Relaxed crystal structures

Cs2CuBr4 (Pnma), relaxed in r2SCAN+rVV10:
{"group": "Pnma", "cell": {"a": 10.105, "b": 7.857, "c": 12.763}, "sites": [["Cs", "4c", 0.0069, 0.25, 0.1656], ["Cs", "4c", 0.1271, 0.25, 0.6076], ["Cu", "4c", 0.2306, 0.25, 0.9192], ["Br", "4c", -0.0016, 0.25, 0.88], ["Br", "4c", 0.3474, 0.25, 0.0812], ["Br", "8d", 0.203, 0.0181, 0.3551]]}

CsCuBr3 (C2221), relaxed in r2SCAN+rVV10:
{"group": "C222_1", "cell": {"a": 12.646, "b": 7.554, "c": 12.489}, "sites": [["Cs", "4b", 0, -0.0208, 0.25], ["Cs", "4a", 0.324, 0, 0], ["Cu", "8c", 0.6566, -0.014, 0.1283], ["Br", "4a", 0.8097, 0, 0], ["Br", "4b", 0, 0.4865, 0.25], ["Br", "8c", 0.5748, 0.2454, -0.026], ["Br", "8c", 0.7367, 0.2039, 0.2389]]}

CuFeBr4 (P-42c), relaxed in r2SCAN+rVV10:
{"group": "P-42c", "cell": {"a": 5.59, "c": 10.613}, "sites": [["Cu", "2e", 0, 0, 0], ["Fe", "2b", 0.5, 0, 0.25], ["Br", "8n", 0.258, 0.252, 0.125]]}

CuBr2 (Pbca), relaxed in r2SCAN+rVV10:
{"group": "Pbca", "cell": {"a": 5.901, "b": 6.358, "c": 7.595}, "sites": [["Cu", "4a", 0, 0, 0], ["Br", "8c", 0.1677, 0.318, 0.1163]]}

CuBr2 (I-42d), relaxed in r2SCAN+rVV10:
{"group": "I-42d", "cell": {"a": 6.532, "c": 7.562}, "sites": [["Cu", "4a", 0, 0, 0], ["Br", "8d", 0.2218, 0.25, 0.125]]}

CuFeBr4 (P-42c), relaxed in r2SCAN+rVV10:
{"group": "P-42c", "cell": {"a": 5.612, "c": 10.776}, "sites": [["Cu", "2a", 0, 0, 0.25], ["Fe", "2b", 0.5, 0, 0.25], ["Br", "8n", 0.2573, 0.2447, 0.1232]]}

CuMnBr4 (P-42c), relaxed in r2SCAN+rVV10:
{"group": "P-42c", "cell": {"a": 6.458, "c": 8.227}, "sites": [["Cu", "2a", 0, 0, 0.25], ["Mn", "2b", 0.5, 0, 0.25], ["Br", "8n", 0.2429, 0.242, 0.1331]]}

CuCoBr4 (P-42c), relaxed in r2SCAN+rVV10:
{"group": "P-42c", "cell": {"a": 5.533, "c": 10.808}, "sites": [["Cu", "2a", 0, 0, 0.25], ["Co", "2b", 0.5, 0, 0.25], ["Br", "8n", 0.2568, 0.2472, 0.1235]]}

CuVBr4 (P-42c), relaxed in r2SCAN:
{"group": "P-42c", "cell": {"a": 5.959, "c": 10.87}, "sites": [["Cu", "2a", 0, 0, 0.25], ["V", "2b", 0.5, 0, 0.25], ["Br", "8n", 0.2553, 0.2279, 0.1277]]}

KCuBr3 (P21/c), relaxed in r2SCAN+rVV10:
{"group": "P2_1/c", "cell": {"a": 4.18, "b": 14.41, "c": 9.126, "beta": 97.03}, "sites": [["K", "4e", 0.7695, 0.1702, 0.5612], ["Cu", "4e", 0.2436, 0.0506, 0.1597], ["Br", "4e", 0.272, 0.2033, 0.2665], ["Br", "4e", 0.6961, -0.0073, 0.3268], ["Br", "4e", -0.187, 0.1, -0.0342]]}

CuFeBr4 (P-42c), relaxed in HSE06:
{"group": "P-42c", "cell": {"a": 5.942, "c": 12.22}, "sites": [["Cu", "2a", 0, 0, 0.25], ["Fe", "2b", 0.5, 0, 0.25], ["Br", "8n", 0.2635, 0.2239, 0.1388]]}
